Relaxed structures from a DFT study of S on Au's site at the top of the slip by 1/6[11-2] on (111) in Au (Fm-3m)

They can include metastable forms and reference structures, such as a clean host or a free molecule. Learned potentials proposed many of the starting structures, and made any amorphous part.

A guest at one site (Au107S), relaxed in r2SCAN with the slip held:
108
Lattice="8.7494 -5.0515 0 0 10.1029 0 0.802 0.4631 21.5242" pbc="T T T"
Au 5.837 -1.685 1.127
Au 8.748 -1.683 1.136
Au 1.459 0.842 1.133
Au 4.373 0.842 1.137
Au 7.288 0.844 1.133
Au 2.916 3.366 1.137
Au 5.83 3.366 1.131
Au 8.751 3.366 1.134
Au 1.459 5.898 1.127
Au 4.375 5.89 1.133
Au 7.291 5.896 1.134
Au 2.917 8.418 1.136
Au 8.754 -3.361 3.511
Au 4.38 -0.85 3.502
Au 7.288 -0.836 3.514
Au 2.91 1.68 3.517
Au 5.826 1.683 3.518
Au 8.753 1.687 3.514
Au 1.454 4.218 3.502
Au 4.37 4.204 3.518
Au 7.285 4.206 3.497
Au 2.92 6.73 3.514
Au 5.838 6.737 3.514
Au 1.466 9.261 3.511
Au 7.319 -2.525 5.903
Au 2.9 0.014 5.919
Au 5.828 -0.011 5.889
Au 8.758 0.012 5.882
Au 1.462 2.504 5.919
Au 4.35 2.511 5.899
Au 7.277 2.528 5.881
Au 5.828 5.038 5.881
Au 2.904 5.053 5.889
Au 8.758 5.056 5.865
Au 1.472 7.601 5.903
Au 4.389 7.579 5.882
Au 5.923 -1.618 8.29
Au 8.822 -1.617 8.265
Au 4.388 0.851 8.268
Au 7.365 0.882 8.279
Au 8.728 3.322 8.275
Au 2.931 3.375 8.268
Au 5.806 3.352 8.293
Au 1.56 5.939 8.29
Au 4.447 5.937 8.279
Au 7.241 5.897 8.275
Au 3.01 8.449 8.265
S 1.024 0.591 8.719
Au 5.181 -0.375 10.736
Au 8.087 -0.377 10.743
Au 6.634 2.133 10.746
Au 3.738 2.158 10.724
Au 2.266 4.674 10.736
Au 5.164 4.679 10.746
Au 3.717 7.192 10.743
Au 6.634 -2.902 10.751
Au 2.304 -0.394 10.764
Au 0.81 2.192 10.764
Au 8.032 4.637 10.835
Au 0.804 7.196 10.751
Au 5.179 -2.057 13.142
Au 8.095 -2.063 13.136
Au 0.802 0.463 13.138
Au 3.72 0.466 13.13
Au 6.637 0.46 13.138
Au 2.263 2.989 13.13
Au 5.173 2.986 13.14
Au 0.808 5.513 13.142
Au 3.717 5.518 13.138
Au 2.261 8.042 13.136
Au 8.093 2.974 13.16
Au 6.622 5.521 13.16
Au 8.096 -3.746 15.524
Au 3.719 -1.219 15.521
Au 6.638 -1.222 15.516
Au 2.26 1.305 15.514
Au 5.175 1.302 15.517
Au 8.093 1.304 15.521
Au 0.804 3.83 15.521
Au 3.715 3.83 15.517
Au 6.63 3.828 15.527
Au 2.261 6.36 15.516
Au 5.176 6.356 15.521
Au 0.804 8.885 15.524
Au 6.634 -2.904 17.903
Au 2.261 -0.379 17.899
Au 5.18 -0.379 17.895
Au 8.091 -0.375 17.896
Au 0.802 2.147 17.899
Au 3.716 2.145 17.898
Au 6.635 2.145 17.9
Au 2.262 4.676 17.895
Au 5.175 4.673 17.9
Au 8.092 4.672 17.9
Au 0.802 7.197 17.903
Au 3.721 7.195 17.896
Au 5.176 -2.063 20.279
Au 8.096 -2.061 20.275
Au 0.802 0.463 20.281
Au 3.72 0.462 20.277
Au 6.635 0.463 20.281
Au 2.261 2.991 20.277
Au 5.174 2.987 20.279
Au 8.091 2.988 20.279
Au 0.801 5.514 20.279
Au 3.718 5.515 20.281
Au 6.634 5.513 20.279
Au 2.263 8.042 20.275

A guest at one site (Au107S), relaxed in r2SCAN with the slip held:
108
Lattice="8.7494 -5.0515 0 0 10.1029 0 0.802 0.4631 21.5242" pbc="T T T"
Au 5.825 -1.67 1.123
Au 8.746 -1.688 1.138
Au 1.451 0.838 1.129
Au 4.361 0.848 1.129
Au 7.3 0.84 1.111
Au 2.915 3.353 1.129
Au 5.838 3.371 1.119
Au 8.758 3.37 1.121
Au 1.467 5.88 1.123
Au 4.378 5.902 1.111
Au 7.297 5.899 1.121
Au 2.911 8.418 1.138
Au 8.752 -3.374 3.521
Au 4.353 -0.821 3.518
Au 7.29 -0.834 3.507
Au 5.822 1.673 3.474
Au 8.773 1.663 3.468
Au 1.466 4.18 3.518
Au 4.359 4.206 3.474
Au 7.29 4.209 3.489
Au 2.923 6.73 3.507
Au 5.827 6.766 3.468
Au 1.454 9.266 3.521
Au 2.936 1.695 3.559
Au 7.35 2.413 5.844
Au 5.765 5.159 5.844
Au 7.215 -2.566 5.891
Au 8.705 -0.104 5.907
Au 2.88 0.015 5.901
Au 5.772 -0.049 5.895
Au 1.453 2.487 5.901
Au 2.843 5.023 5.895
Au 8.696 5.021 5.889
Au 1.386 7.531 5.891
Au 4.263 7.59 5.907
S 4.918 2.839 6.146
Au 5.873 -1.673 8.295
Au 8.77 -1.682 8.297
Au 1.456 0.841 8.275
Au 4.358 0.802 8.303
Au 7.32 0.835 8.317
Au 2.874 3.373 8.303
Au 8.734 3.368 8.287
Au 1.487 5.922 8.295
Au 4.383 5.922 8.317
Au 7.284 5.88 8.287
Au 2.928 8.435 8.297
Au 5.778 3.336 8.456
Au 6.636 -2.904 10.748
Au 2.251 -0.372 10.743
Au 0.803 2.135 10.743
Au 3.722 2.149 10.747
Au 8.081 4.666 10.736
Au 0.804 7.199 10.748
Au 5.182 -0.382 10.76
Au 8.102 -0.394 10.763
Au 6.65 2.129 10.805
Au 2.26 4.679 10.76
Au 5.169 4.695 10.805
Au 3.71 7.214 10.763
Au 5.178 -2.064 13.14
Au 8.097 -2.067 13.138
Au 0.797 0.46 13.128
Au 3.717 0.464 13.135
Au 2.26 2.987 13.135
Au 0.802 5.516 13.14
Au 2.259 8.046 13.138
Au 6.637 0.456 13.156
Au 5.171 2.985 13.159
Au 8.098 2.993 13.155
Au 3.714 5.52 13.156
Au 6.642 5.517 13.155
Au 8.098 -3.745 15.52
Au 3.718 -1.222 15.515
Au 6.64 -1.226 15.52
Au 2.26 1.305 15.51
Au 5.174 1.3 15.526
Au 8.096 1.301 15.524
Au 0.801 3.831 15.515
Au 3.713 3.831 15.526
Au 6.632 3.829 15.525
Au 2.258 6.364 15.52
Au 5.174 6.361 15.524
Au 0.806 8.886 15.52
Au 6.639 -2.904 17.897
Au 2.264 -0.378 17.897
Au 5.175 -0.38 17.899
Au 8.093 -0.382 17.898
Au 0.804 2.15 17.897
Au 3.716 2.145 17.901
Au 6.635 2.145 17.897
Au 2.258 4.672 17.899
Au 5.175 4.674 17.897
Au 8.093 4.673 17.891
Au 0.804 7.201 17.897
Au 3.715 7.2 17.898
Au 5.173 -2.061 20.271
Au 8.093 -2.06 20.274
Au 0.8 0.462 20.265
Au 3.718 0.462 20.281
Au 6.633 0.464 20.275
Au 2.259 2.989 20.281
Au 5.178 2.99 20.274
Au 8.095 2.991 20.27
Au 0.802 5.51 20.271
Au 3.719 5.513 20.275
Au 6.638 5.515 20.27
Au 2.262 8.039 20.274

A guest at one site (Au107S), relaxed in r2SCAN with the slip held:
108
Lattice="8.7494 -5.0515 0 0 10.1029 0 0.802 0.4631 21.5242" pbc="T T T"
Au 5.846 -1.682 1.114
Au 8.768 -1.675 1.123
Au 1.463 0.844 1.084
Au 7.282 0.841 1.13
Au 5.815 3.357 1.136
Au 8.74 3.371 1.113
Au 1.466 5.903 1.114
Au 4.369 5.886 1.13
Au 7.289 5.884 1.113
Au 2.933 8.431 1.123
Au 4.358 0.853 1.152
Au 2.918 3.348 1.152
Au 8.727 -3.34 3.49
Au 4.445 -0.828 3.489
Au 7.347 -0.782 3.512
Au 5.832 1.702 3.504
Au 8.811 1.728 3.503
Au 4.39 4.2 3.504
Au 7.299 4.214 3.522
Au 1.505 4.263 3.489
Au 2.996 6.754 3.512
Au 5.901 6.766 3.503
Au 1.471 9.228 3.49
S 2.522 1.456 3.919
Au 7.28 -2.523 5.909
Au 5.839 0.013 5.89
Au 8.757 0.009 5.895
Au 4.41 2.546 5.9
Au 7.294 2.516 5.891
Au 2.931 5.05 5.89
Au 8.711 5.029 5.944
Au 5.826 5.059 5.891
Au 1.455 7.566 5.909
Au 4.387 7.58 5.895
Au 2.931 -0.046 5.977
Au 1.426 2.562 5.977
Au 5.834 -1.674 8.297
Au 8.756 -1.682 8.298
Au 1.437 0.83 8.326
Au 7.294 0.839 8.291
Au 4.381 0.854 8.307
Au 8.742 3.35 8.306
Au 2.93 3.367 8.307
Au 5.837 3.37 8.303
Au 1.468 5.89 8.297
Au 4.373 5.897 8.291
Au 7.272 5.896 8.306
Au 2.921 8.424 8.298
Au 8.092 -0.383 10.741
Au 6.639 2.147 10.749
Au 5.179 4.676 10.749
Au 3.714 7.199 10.741
Au 6.631 -2.901 10.75
Au 2.261 -0.381 10.763
Au 5.176 -0.377 10.756
Au 0.8 2.149 10.763
Au 3.718 2.147 10.756
Au 2.262 4.671 10.756
Au 8.095 4.674 10.75
Au 0.804 7.193 10.75
Au 5.178 -2.068 13.135
Au 8.089 -2.059 13.142
Au 0.8 0.462 13.141
Au 3.72 0.463 13.141
Au 6.638 0.465 13.133
Au 2.261 2.99 13.141
Au 5.176 2.988 13.137
Au 8.094 2.987 13.135
Au 0.798 5.518 13.135
Au 3.721 5.516 13.133
Au 6.634 5.516 13.135
Au 2.261 8.035 13.142
Au 8.091 -3.748 15.514
Au 3.72 -1.22 15.511
Au 6.634 -1.221 15.518
Au 2.26 1.305 15.519
Au 5.179 1.305 15.517
Au 8.093 1.305 15.517
Au 0.804 3.832 15.511
Au 3.72 3.833 15.517
Au 6.633 3.829 15.512
Au 2.26 6.356 15.518
Au 5.177 6.356 15.517
Au 0.8 8.881 15.514
Au 6.635 -2.909 17.892
Au 2.261 -0.381 17.892
Au 5.177 -0.38 17.895
Au 8.098 -0.38 17.887
Au 0.801 2.149 17.892
Au 3.72 2.148 17.892
Au 6.635 2.148 17.898
Au 2.259 4.673 17.895
Au 5.177 4.672 17.898
Au 8.089 4.67 17.889
Au 0.799 7.201 17.892
Au 3.72 7.203 17.887
Au 5.182 -2.071 20.272
Au 8.097 -2.061 20.27
Au 0.794 0.459 20.251
Au 3.729 0.463 20.266
Au 6.641 0.457 20.262
Au 2.266 2.997 20.266
Au 5.17 2.985 20.28
Au 8.086 2.987 20.277
Au 0.797 5.524 20.272
Au 3.716 5.523 20.262
Au 6.63 5.509 20.277
Au 2.263 8.043 20.27

A guest at one site (Au107S), relaxed in r2SCAN with the slip held:
108
Lattice="8.7494 -5.0515 0 0 10.1029 0 0.802 0.4631 21.5242" pbc="T T T"
Au 5.833 -1.684 1.139
Au 8.744 -1.676 1.139
S 1.459 0.842 1.141
Au 4.383 0.841 1.14
Au 7.29 0.843 1.14
Au 2.919 3.375 1.14
Au 5.833 3.368 1.14
Au 8.746 3.36 1.139
Au 1.458 5.893 1.139
Au 4.375 5.892 1.14
Au 7.283 5.894 1.139
Au 2.921 8.411 1.139
Au 8.746 -3.364 3.537
Au 4.37 -0.84 3.523
Au 7.29 -0.841 3.526
Au 2.922 1.687 3.536
Au 5.833 1.684 3.527
Au 8.75 1.683 3.524
Au 1.457 4.205 3.523
Au 4.375 4.209 3.527
Au 7.295 4.212 3.524
Au 2.916 6.734 3.526
Au 5.832 6.736 3.524
Au 1.459 9.256 3.537
Au 7.289 -2.524 5.909
Au 2.916 0 5.911
Au 5.835 -0.001 5.907
Au 8.749 0.003 5.905
Au 1.458 2.526 5.911
Au 4.376 2.526 5.912
Au 7.289 2.525 5.906
Au 2.917 5.054 5.907
Au 5.831 5.05 5.906
Au 8.749 5.051 5.911
Au 1.459 7.575 5.909
Au 4.377 7.575 5.905
Au 5.835 -1.685 8.292
Au 8.75 -1.682 8.296
Au 1.458 0.842 8.298
Au 4.374 0.84 8.296
Au 7.292 0.842 8.297
Au 2.914 3.368 8.296
Au 5.832 3.367 8.296
Au 8.747 3.368 8.295
Au 1.459 5.896 8.292
Au 4.376 5.894 8.297
Au 7.291 5.891 8.295
Au 2.918 8.419 8.296
Au 6.633 -2.905 10.746
Au 5.178 -0.379 10.745
Au 8.093 -0.376 10.748
Au 3.718 2.147 10.746
Au 6.637 2.146 10.747
Au 2.261 4.674 10.745
Au 5.177 4.674 10.747
Au 8.094 4.673 10.748
Au 0.801 7.196 10.746
Au 3.721 7.196 10.748
Au 2.26 -0.381 10.75
Au 0.8 2.147 10.75
Au 5.178 -2.064 13.137
Au 8.092 -2.061 13.137
Au 0.801 0.463 13.137
Au 3.72 0.463 13.135
Au 6.637 0.463 13.137
Au 2.261 2.99 13.135
Au 5.177 2.989 13.135
Au 8.092 2.987 13.135
Au 0.801 5.516 13.137
Au 3.72 5.516 13.137
Au 6.632 5.514 13.135
Au 2.261 8.038 13.137
Au 8.093 -3.745 15.514
Au 3.718 -1.221 15.516
Au 6.634 -1.22 15.519
Au 2.261 1.305 15.515
Au 5.177 1.307 15.515
Au 8.092 1.305 15.516
Au 0.801 3.83 15.516
Au 3.721 3.83 15.515
Au 6.635 3.831 15.517
Au 2.26 6.355 15.519
Au 5.176 6.355 15.516
Au 0.803 8.881 15.514
Au 6.633 -2.903 17.896
Au 2.26 -0.379 17.893
Au 5.179 -0.38 17.894
Au 8.091 -0.377 17.898
Au 0.802 2.147 17.893
Au 3.719 2.147 17.892
Au 6.636 2.148 17.898
Au 2.26 4.675 17.894
Au 5.179 4.673 17.898
Au 8.092 4.672 17.892
Au 0.802 7.196 17.896
Au 3.719 7.196 17.898
Au 5.178 -2.063 20.277
Au 8.098 -2.065 20.28
Au 0.797 0.46 20.269
Au 3.723 0.46 20.267
Au 6.636 0.462 20.28
Au 2.26 2.994 20.267
Au 5.173 2.986 20.279
Au 8.092 2.989 20.277
Au 0.802 5.516 20.277
Au 3.718 5.516 20.28
Au 6.635 5.514 20.277
Au 2.261 8.045 20.28

A guest at one site (Au107S), relaxed in r2SCAN with the slip held:
108
Lattice="8.7494 -5.0515 0 0 10.1029 0 0.802 0.4631 21.5242" pbc="T T T"
Au 5.831 -1.684 1.144
Au 8.749 -1.689 1.142
Au 4.375 0.843 1.145
Au 7.292 0.841 1.143
Au 2.917 3.368 1.145
Au 5.837 3.37 1.143
Au 1.458 5.892 1.144
Au 4.374 5.894 1.143
Au 2.912 8.421 1.142
Au 1.464 0.845 1.154
Au 8.75 3.363 1.155
Au 7.288 5.897 1.155
Au 8.749 -3.368 3.529
Au 4.377 -0.843 3.526
Au 7.291 -0.839 3.523
Au 2.918 1.684 3.53
Au 5.831 1.683 3.524
Au 8.75 1.681 3.528
Au 1.458 4.212 3.526
Au 4.374 4.208 3.524
Au 7.291 4.209 3.529
Au 2.919 6.734 3.523
Au 5.831 6.737 3.528
Au 1.458 9.261 3.529
Au 7.291 -2.525 5.906
Au 2.917 -0.002 5.907
Au 5.834 0.001 5.906
Au 8.749 0.001 5.903
Au 1.457 2.527 5.907
Au 4.374 2.526 5.905
Au 7.289 2.526 5.906
Au 5.832 5.05 5.906
Au 2.918 5.052 5.906
Au 8.749 5.051 5.907
Au 1.459 7.577 5.906
Au 4.376 7.577 5.903
Au 5.833 -1.683 8.293
Au 8.749 -1.681 8.292
Au 1.459 0.842 8.292
Au 4.377 0.841 8.295
Au 7.289 0.84 8.294
Au 2.917 3.37 8.295
Au 5.832 3.367 8.294
Au 8.749 3.367 8.296
Au 1.459 5.893 8.293
Au 4.372 5.893 8.294
Au 7.291 5.893 8.296
Au 2.918 8.417 8.292
Au 6.633 -2.903 10.748
Au 2.261 -0.379 10.744
Au 5.179 -0.378 10.746
Au 8.092 -0.379 10.747
Au 0.802 2.147 10.744
Au 3.719 2.147 10.746
Au 6.635 2.144 10.745
Au 2.262 4.674 10.746
Au 5.174 4.674 10.745
Au 8.093 4.672 10.748
Au 0.803 7.196 10.748
Au 3.718 7.197 10.747
Au 5.176 -2.062 13.137
Au 8.093 -2.062 13.134
Au 0.803 0.463 13.133
Au 3.719 0.465 13.134
Au 6.633 0.463 13.134
Au 2.262 2.989 13.134
Au 5.177 2.989 13.135
Au 8.095 2.988 13.133
Au 0.802 5.513 13.137
Au 3.717 5.513 13.134
Au 6.635 5.516 13.133
Au 2.26 8.04 13.134
Au 8.093 -3.747 15.511
Au 3.721 -1.222 15.512
Au 6.633 -1.219 15.516
Au 2.261 1.305 15.511
Au 5.178 1.306 15.516
Au 8.093 1.303 15.514
Au 0.802 3.833 15.512
Au 3.72 3.831 15.516
Au 6.634 3.83 15.51
Au 2.26 6.354 15.516
Au 5.175 6.358 15.514
Au 0.802 8.882 15.511
Au 6.64 -2.906 17.898
Au 2.264 -0.382 17.885
Au 5.177 -0.38 17.897
Au 8.094 -0.377 17.895
Au 3.714 2.144 17.897
Au 6.634 2.147 17.895
Au 0.801 2.152 17.885
Au 2.26 4.674 17.897
Au 5.176 4.672 17.895
Au 8.088 4.67 17.886
Au 0.803 7.203 17.898
Au 3.72 7.198 17.895
Au 5.177 -2.063 20.282
Au 8.088 -2.054 20.282
S 0.802 0.463 20.282
Au 3.727 0.462 20.283
Au 6.634 0.465 20.282
Au 2.264 2.996 20.283
Au 5.177 2.989 20.282
Au 8.09 2.981 20.281
Au 0.802 5.515 20.282
Au 3.719 5.513 20.282
Au 6.627 5.515 20.281
Au 2.265 8.032 20.282

A guest at one site (Au107S), relaxed in r2SCAN with the slip held:
108
Lattice="8.7494 -5.0515 0 0 10.1029 0 0.802 0.4631 21.5242" pbc="T T T"
Au 5.836 -1.683 1.125
Au 8.749 -1.684 1.132
Au 1.46 0.841 1.128
Au 4.373 0.843 1.125
Au 7.288 0.841 1.127
Au 2.916 3.366 1.134
Au 5.829 3.369 1.125
Au 8.752 3.367 1.126
Au 1.458 5.896 1.12
Au 4.375 5.89 1.127
Au 7.292 5.896 1.129
Au 2.917 8.418 1.128
Au 8.76 -3.363 3.507
Au 4.38 -0.848 3.491
Au 7.293 -0.839 3.512
Au 2.909 1.69 3.506
Au 5.823 1.684 3.504
Au 8.748 1.679 3.502
Au 1.457 4.22 3.503
Au 4.373 4.215 3.515
Au 7.287 4.203 3.491
Au 2.916 6.731 3.503
Au 5.844 6.735 3.505
Au 1.456 9.256 3.507
Au 7.321 -2.526 5.894
Au 2.919 0.016 5.863
Au 5.831 -0.01 5.876
Au 8.758 0.002 5.893
Au 1.458 2.5 5.923
Au 4.347 2.532 5.888
Au 7.274 2.524 5.862
Au 5.835 5.043 5.883
Au 2.902 5.057 5.897
Au 8.748 5.065 5.871
Au 1.455 7.59 5.888
Au 4.396 7.567 5.857
Au 3.048 8.436 8.238
Au 8.787 -1.666 8.272
Au 5.921 -1.597 8.284
Au 4.421 0.912 8.255
Au 7.312 0.927 8.269
Au 2.869 3.388 8.273
Au 5.743 3.445 8.289
Au 8.616 3.384 8.283
Au 1.463 5.966 8.283
Au 4.368 5.976 8.282
Au 7.248 5.954 8.273
S 1.451 0.234 8.59
Au 6.655 -2.901 10.738
Au 5.181 -0.375 10.73
Au 8.101 -0.395 10.717
Au 6.632 2.134 10.735
Au 0.824 2.165 10.711
Au 3.74 2.165 10.724
Au 2.268 4.676 10.723
Au 5.171 4.691 10.751
Au 8.034 4.662 10.813
Au 0.782 7.181 10.759
Au 3.716 7.198 10.76
Au 2.267 -0.386 10.864
Au 5.181 -2.055 13.131
Au 8.093 -2.059 13.127
Au 3.732 0.466 13.142
Au 6.652 0.46 13.123
Au 2.265 2.979 13.118
Au 5.182 2.984 13.134
Au 0.811 5.503 13.135
Au 3.713 5.508 13.137
Au 0.777 0.481 13.158
Au 8.093 2.982 13.154
Au 6.614 5.528 13.159
Au 2.257 8.037 13.155
Au 8.091 -3.742 15.527
Au 3.72 -1.22 15.525
Au 6.636 -1.22 15.509
Au 2.262 1.305 15.515
Au 5.179 1.302 15.509
Au 8.096 1.303 15.516
Au 0.806 3.826 15.509
Au 3.718 3.827 15.512
Au 6.632 3.829 15.522
Au 2.259 6.358 15.515
Au 5.171 6.359 15.518
Au 0.801 8.885 15.53
Au 6.633 -2.903 17.898
Au 2.259 -0.377 17.899
Au 5.182 -0.379 17.891
Au 8.094 -0.378 17.887
Au 0.802 2.149 17.897
Au 3.718 2.146 17.892
Au 6.635 2.145 17.894
Au 2.261 4.672 17.89
Au 5.176 4.674 17.893
Au 8.089 4.674 17.901
Au 0.801 7.195 17.901
Au 3.719 7.193 17.897
Au 5.176 -2.062 20.273
Au 8.095 -2.06 20.274
Au 0.802 0.465 20.277
Au 3.721 0.463 20.271
Au 6.637 0.462 20.273
Au 2.262 2.99 20.273
Au 5.174 2.99 20.272
Au 8.092 2.988 20.274
Au 0.8 5.512 20.275
Au 3.719 5.512 20.277
Au 6.632 5.514 20.276
Au 2.262 8.041 20.271

A guest at one site (Au107S), relaxed in r2SCAN with the slip held:
108
Lattice="8.7494 -5.0515 0 0 10.1029 0 0.802 0.4631 21.5242" pbc="T T T"
Au 5.836 -1.692 1.123
Au 8.764 -1.684 1.124
Au 1.451 0.834 1.104
Au 4.374 0.835 1.12
Au 7.299 0.835 1.107
Au 2.927 3.375 1.129
Au 5.822 3.375 1.128
Au 8.735 3.366 1.121
Au 1.46 5.899 1.137
Au 4.375 5.904 1.129
Au 7.289 5.9 1.136
Au 2.915 8.41 1.12
Au 8.756 -3.37 3.504
Au 4.376 -0.837 3.496
Au 7.315 -0.848 3.471
Au 2.914 1.695 3.478
Au 5.832 1.7 3.475
Au 8.743 1.68 3.502
Au 1.487 4.216 3.516
Au 7.264 4.218 3.509
Au 2.927 6.734 3.519
Au 5.825 6.736 3.522
Au 1.435 9.255 3.468
Au 4.374 4.181 3.555
Au 2.809 0.004 5.845
Au 5.944 0.027 5.841
Au 7.291 -2.436 5.885
Au 8.815 0.082 5.899
Au 1.447 2.595 5.888
Au 7.308 2.597 5.877
Au 2.95 5.062 5.899
Au 5.802 5.066 5.894
Au 8.685 5.136 5.897
Au 4.381 7.635 5.893
Au 1.466 7.655 5.879
S 4.345 1.935 6.247
Au 5.831 -1.675 8.294
Au 8.731 -1.698 8.292
Au 1.419 0.831 8.305
Au 7.329 0.844 8.302
Au 2.885 3.377 8.322
Au 5.857 3.397 8.295
Au 8.761 3.353 8.278
Au 1.479 5.885 8.287
Au 4.369 5.888 8.272
Au 7.267 5.894 8.285
Au 2.918 8.43 8.283
Au 4.399 0.835 8.481
Au 6.648 -2.916 10.749
Au 2.272 -0.372 10.747
Au 6.624 2.141 10.747
Au 5.182 4.675 10.747
Au 8.105 4.664 10.736
Au 0.805 7.199 10.738
Au 3.724 7.188 10.734
Au 5.171 -0.406 10.8
Au 8.087 -0.383 10.761
Au 0.803 2.152 10.753
Au 3.696 2.183 10.826
Au 2.253 4.689 10.765
Au 5.179 -2.072 13.143
Au 8.091 -2.063 13.139
Au 0.802 0.46 13.133
Au 8.095 2.987 13.128
Au 0.799 5.523 13.137
Au 3.723 5.516 13.141
Au 6.642 5.509 13.135
Au 2.264 8.04 13.127
Au 3.711 0.461 13.167
Au 6.633 0.464 13.152
Au 2.247 2.998 13.165
Au 5.185 2.993 13.155
Au 8.094 -3.746 15.511
Au 3.718 -1.229 15.523
Au 6.637 -1.228 15.523
Au 2.255 1.306 15.525
Au 5.176 1.306 15.527
Au 8.096 1.308 15.514
Au 0.796 3.837 15.525
Au 3.718 3.835 15.525
Au 6.638 3.831 15.52
Au 2.259 6.361 15.512
Au 5.18 6.353 15.517
Au 0.804 8.88 15.511
Au 6.638 -2.908 17.899
Au 2.258 -0.38 17.893
Au 5.177 -0.38 17.891
Au 8.093 -0.377 17.898
Au 0.799 2.146 17.897
Au 3.716 2.148 17.901
Au 6.636 2.147 17.896
Au 2.263 4.676 17.897
Au 5.178 4.673 17.9
Au 8.091 4.674 17.892
Au 0.803 7.198 17.892
Au 3.717 7.196 17.9
Au 5.177 -2.06 20.266
Au 8.095 -2.064 20.271
Au 0.796 0.464 20.267
Au 3.72 0.46 20.27
Au 6.634 0.461 20.272
Au 2.262 2.992 20.274
Au 5.177 2.987 20.274
Au 8.091 2.991 20.271
Au 0.807 5.517 20.27
Au 3.719 5.515 20.282
Au 6.636 5.515 20.282
Au 2.256 8.039 20.269

A guest at one site (Au107S), relaxed in r2SCAN with the slip held:
108
Lattice="8.7494 -5.0515 0 0 10.1029 0 0.802 0.4631 21.5242" pbc="T T T"
Au 4.386 0.837 0.977
Au 5.829 -1.683 1.14
Au 1.432 0.835 1.12
Au 7.287 0.845 1.141
Au 2.908 3.395 1.119
Au 5.844 3.385 1.118
Au 8.755 3.355 1.131
Au 1.454 5.879 1.134
Au 4.388 5.896 1.135
Au 7.301 5.903 1.135
Au 2.908 8.401 1.117
Au 8.754 -1.688 1.151
S 3.415 1.396 3.223
Au 8.753 -3.334 3.519
Au 7.248 -0.815 3.526
Au 8.676 1.728 3.531
Au 1.43 4.194 3.519
Au 4.319 4.255 3.528
Au 7.248 4.304 3.513
Au 2.814 6.725 3.511
Au 5.763 6.775 3.532
Au 1.39 9.284 3.527
Au 4.314 -0.931 3.576
Au 5.876 1.779 3.576
Au 7.295 -2.52 5.895
Au 2.904 0.008 5.941
Au 5.831 -0.001 5.924
Au 8.745 -0.007 5.897
Au 1.479 2.516 5.865
Au 4.365 2.536 5.943
Au 7.308 2.542 5.947
Au 2.896 5.033 5.898
Au 5.833 5.043 5.913
Au 8.757 5.078 5.901
Au 4.368 7.549 5.944
Au 1.464 7.583 5.908
Au 5.835 -1.693 8.301
Au 8.734 -1.679 8.301
Au 4.382 0.841 8.304
Au 7.299 0.841 8.307
Au 1.459 0.855 8.295
Au 2.902 3.363 8.296
Au 5.846 3.372 8.322
Au 8.761 3.381 8.299
Au 1.451 5.894 8.285
Au 4.366 5.877 8.303
Au 7.289 5.898 8.289
Au 2.92 8.409 8.314
Au 2.255 -0.376 10.746
Au 5.177 -0.381 10.745
Au 0.803 2.146 10.742
Au 3.716 2.145 10.747
Au 2.26 4.673 10.737
Au 8.089 4.674 10.745
Au 0.806 7.201 10.744
Au 6.64 -2.907 10.75
Au 8.095 -0.375 10.759
Au 6.635 2.142 10.756
Au 5.173 4.673 10.756
Au 3.722 7.198 10.755
Au 5.181 -2.063 13.135
Au 8.096 -2.065 13.134
Au 0.801 0.466 13.133
Au 3.716 0.461 13.132
Au 6.634 0.46 13.138
Au 2.257 2.991 13.133
Au 5.174 2.987 13.133
Au 8.093 2.988 13.131
Au 0.808 5.518 13.13
Au 3.715 5.516 13.134
Au 6.637 5.515 13.131
Au 2.259 8.04 13.132
Au 8.091 -3.748 15.516
Au 3.717 -1.224 15.508
Au 6.642 -1.223 15.512
Au 2.258 1.305 15.508
Au 5.176 1.305 15.507
Au 8.099 1.301 15.508
Au 0.801 3.833 15.519
Au 3.717 3.833 15.505
Au 6.635 3.834 15.505
Au 2.259 6.358 15.517
Au 5.18 6.361 15.508
Au 0.798 8.878 15.507
Au 6.638 -2.901 17.895
Au 2.253 -0.385 17.875
Au 5.178 -0.38 17.877
Au 8.092 -0.378 17.905
Au 0.804 2.147 17.89
Au 3.716 2.149 17.878
Au 6.638 2.148 17.874
Au 2.261 4.671 17.891
Au 5.181 4.682 17.875
Au 8.091 4.67 17.89
Au 0.799 7.192 17.893
Au 3.719 7.201 17.892
Au 3.691 0.447 20.229
Au 5.178 3.02 20.228
Au 5.181 -2.06 20.273
Au 8.104 -2.062 20.279
Au 0.797 0.452 20.262
Au 6.637 0.462 20.258
Au 2.266 2.986 20.271
Au 8.092 2.984 20.271
Au 0.805 5.505 20.282
Au 3.725 5.525 20.262
Au 6.644 5.529 20.27
Au 2.251 8.024 20.268
